Relaxed structures: P-3m1 BaMg2As2(0001) on P21 Te2O5(001)

4 cells of BaMg2As2(0001) on 3 of Te2O5(001), with [11-20] along [010]; the film is strained by +4.8% and +4.1% in the plane and −2.4% along its normal. The learned potential PET-MAD placed the film on the substrate, for up to three pairs of terminations. DFT then relaxed up to 6 Å on each side of the interface, with the rest of the substrate held and the rest of the film rigid, and the same atoms of each slab alone.

The interface (24 As, 12 Ba, 24 Mg, 90 O and 36 Te atoms), relaxed in r2SCAN+rVV10:
186
Lattice="4.6808 0 0 0 16.1119 0 0 0 60.48" pbc="T T F"
O 1.762 0.84 7.468
O 1.762 6.211 7.468
O 1.762 11.581 7.468
Te 0.272 1.297 8.353
Te 0.272 6.667 8.353
Te 0.272 12.038 8.353
O 0.951 2.681 9.581
O 0.951 8.052 9.581
O 0.951 13.422 9.581
O 0.422 5.297 9.735
O 0.422 10.668 9.735
O 0.422 16.038 9.735
O 2.999 1.237 10.553
O 3.069 3.908 10.59
O 2.999 6.608 10.553
O 3.069 9.278 10.59
O 2.999 11.978 10.553
O 3.069 14.649 10.59
Te 1.829 2.623 11.265
Te 1.829 7.994 11.265
Te 1.829 13.364 11.265
Te 4.152 5.284 11.413
Te 4.152 10.654 11.413
Te 4.152 16.025 11.413
O 0.676 1.296 12.11
O 0.733 3.983 12.084
O 0.676 6.667 12.11
O 0.733 9.354 12.084
O 0.676 12.037 12.11
O 0.733 14.724 12.084
O 2.795 2.541 12.925
O 2.795 7.911 12.925
O 2.795 13.282 12.925
O 3.325 5.239 13.106
O 3.325 10.61 13.106
O 3.325 15.981 13.106
Te 2.35 1.25 14.286
Te 2.35 6.62 14.286
Te 2.35 11.991 14.286
O 3.993 1.565 15.122
O 3.993 6.936 15.122
O 3.993 12.306 15.122
O 1.652 2.971 15.22
O 1.652 8.341 15.22
O 1.652 13.712 15.22
Te 0.009 3.286 16.056
Te 0.009 8.656 16.056
Te 0.009 14.027 16.056
O 0.985 4.667 17.236
O 0.985 10.037 17.236
O 0.985 15.408 17.236
O 0.438 2.013 17.418
O 0.438 7.383 17.418
O 0.438 12.754 17.418
O 3.064 3.296 18.219
O 3.064 8.667 18.219
O 3.064 14.037 18.219
O 3.051 0.617 18.257
O 3.051 5.987 18.257
O 3.051 11.358 18.257
Te 1.836 4.66 18.888
Te 1.836 10.031 18.888
Te 1.836 15.402 18.888
Te 4.176 1.944 19.081
Te 4.176 7.314 19.081
Te 4.176 12.685 19.081
O 0.71 0.617 19.712
O 0.724 3.308 19.75
O 0.71 5.987 19.712
O 0.724 8.679 19.75
O 0.71 11.358 19.712
O 0.724 14.049 19.75
O 2.779 4.591 20.551
O 2.779 9.962 20.551
O 2.779 15.333 20.551
O 3.325 1.937 20.733
O 3.325 7.308 20.733
O 3.325 12.679 20.733
Te 2.35 3.318 21.913
Te 2.35 8.689 21.913
Te 2.35 14.06 21.913
O 3.993 3.634 22.749
O 3.993 9.004 22.749
O 3.993 14.375 22.749
O 1.652 5.039 22.847
O 1.652 10.41 22.847
O 1.652 15.78 22.847
Te 0.009 5.354 23.683
Te 0.009 10.725 23.683
Te 0.009 16.096 23.683
O 0.923 1.345 24.922
O 0.951 6.73 24.885
O 0.933 12.059 24.94
O 0.405 9.426 25.049
O 0.42 14.791 25.022
O 0.394 4.073 25.062
O 3.019 13.334 25.84
O 2.973 5.314 25.923
O 2.994 10.659 25.896
O 2.961 16.028 25.9
O 3.027 2.607 26.001
O 3.039 8.012 25.956
Te 1.761 1.302 26.604
Te 1.78 6.715 26.562
Te 1.804 12.03 26.607
Te 4.136 3.988 26.748
Te 4.164 9.37 26.734
Te 4.114 14.662 26.651
O 0.682 2.685 27.425
O 0.635 5.374 27.422
O 0.676 8.047 27.387
O 0.666 10.712 27.443
O 0.702 13.432 27.369
O 0.561 16.068 27.389
O 2.797 12.036 28.228
O 2.655 6.661 28.287
O 3.229 14.578 28.331
O 2.587 1.15 28.382
O 3.296 3.969 28.505
O 3.341 9.323 28.476
Te 2.125 15.693 29.423
Te 2.278 5.259 29.54
Te 2.934 10.749 29.755
O 4.599 11.381 30.215
O 3.604 5.917 30.604
O 3.457 15.92 30.638
Mg 0.511 11.305 32.118
Mg 3.322 6.879 32.296
Mg 3.334 15.296 32.47
Mg 0.846 3.135 32.739
As 3.016 9.744 32.766
As 0.914 13.875 33.08
As 0.964 5.762 33.235
As 3.194 1.859 33.303
Ba 0.826 8.504 35.024
Ba 3.16 12.491 35.078
Ba 0.874 0.399 35.209
Ba 3.226 4.507 35.273
As 0.857 3.123 37.217
As 3.197 7.151 37.217
As 0.857 11.179 37.217
As 3.197 15.207 37.217
Mg 3.198 1.781 38
Mg 0.857 5.809 38
Mg 3.198 9.837 38
Mg 0.857 13.865 38
Mg 0.857 3.124 39.88
Mg 3.197 7.152 39.88
Mg 0.857 11.181 39.88
Mg 3.197 15.208 39.88
As 3.197 1.782 40.663
As 0.857 5.809 40.663
As 3.197 9.838 40.663
As 0.857 13.865 40.663
Ba 0.857 0.44 42.711
Ba 3.197 4.467 42.711
Ba 0.857 8.495 42.711
Ba 3.197 12.523 42.711
As 0.857 3.123 44.758
As 3.197 7.151 44.758
As 0.857 11.179 44.758
As 3.197 15.207 44.758
Mg 3.198 1.781 45.54
Mg 0.857 5.809 45.54
Mg 3.198 9.837 45.54
Mg 0.857 13.865 45.54
Mg 0.857 3.124 47.421
Mg 3.197 7.152 47.421
Mg 0.857 11.181 47.421
Mg 3.197 15.208 47.421
As 3.197 1.782 48.204
As 0.857 5.809 48.204
As 3.197 9.838 48.204
As 0.857 13.865 48.204
Ba 0.856 0.44 50.233
Ba 3.197 4.468 50.233
Ba 0.856 8.496 50.233
Ba 3.197 12.524 50.233
As 0.852 3.126 52.355
As 3.193 7.154 52.355
As 0.852 11.182 52.355
As 3.193 15.21 52.355
Mg 3.193 1.782 52.867
Mg 0.853 5.81 52.867
Mg 3.193 9.838 52.867
Mg 0.853 13.866 52.867

The strained slab of P-3m1 BaMg2As2(0001) alone (24 As, 12 Ba and 24 Mg atoms), relaxed in r2SCAN+rVV10:
60
Lattice="4.6808 0 0 0 16.1119 0 0 0 33.6" pbc="T T F"
Mg 0.752 3.116 6.643
Mg 3.093 7.144 6.643
Mg 0.752 11.172 6.643
Mg 3.093 15.2 6.643
As 3.093 1.773 7.156
As 0.752 5.801 7.156
As 3.093 9.829 7.156
As 0.752 13.857 7.156
Ba 0.754 0.429 9.277
Ba 3.094 4.457 9.277
Ba 0.754 8.485 9.277
Ba 3.094 12.513 9.277
As 0.756 3.116 11.307
As 3.097 7.144 11.307
As 0.756 11.172 11.307
As 3.097 15.2 11.307
Mg 3.097 1.774 12.09
Mg 0.756 5.802 12.09
Mg 3.097 9.83 12.09
Mg 0.756 13.858 12.09
Mg 0.756 3.118 13.97
Mg 3.097 7.146 13.97
Mg 0.756 11.174 13.97
Mg 3.097 15.202 13.97
As 3.096 1.775 14.753
As 0.756 5.803 14.753
As 3.096 9.831 14.753
As 0.756 13.859 14.753
Ba 0.756 0.433 16.801
Ba 3.097 4.461 16.801
Ba 0.756 8.489 16.801
Ba 3.097 12.517 16.801
As 0.756 3.116 18.847
As 3.097 7.144 18.847
As 0.756 11.172 18.847
As 3.097 15.2 18.847
Mg 3.097 1.774 19.63
Mg 0.756 5.802 19.63
Mg 3.097 9.83 19.63
Mg 0.756 13.858 19.63
Mg 0.756 3.118 21.51
Mg 3.097 7.146 21.51
Mg 0.756 11.174 21.51
Mg 3.097 15.202 21.51
As 3.096 1.775 22.293
As 0.756 5.803 22.293
As 3.096 9.831 22.293
As 0.756 13.859 22.293
Ba 0.755 0.433 24.323
Ba 3.096 4.461 24.323
Ba 0.755 8.489 24.323
Ba 3.096 12.517 24.323
As 0.751 3.119 26.444
As 3.092 7.147 26.444
As 0.751 11.175 26.444
As 3.092 15.203 26.444
Mg 3.092 1.775 26.957
Mg 0.752 5.803 26.957
Mg 3.092 9.831 26.957
Mg 0.752 13.859 26.957
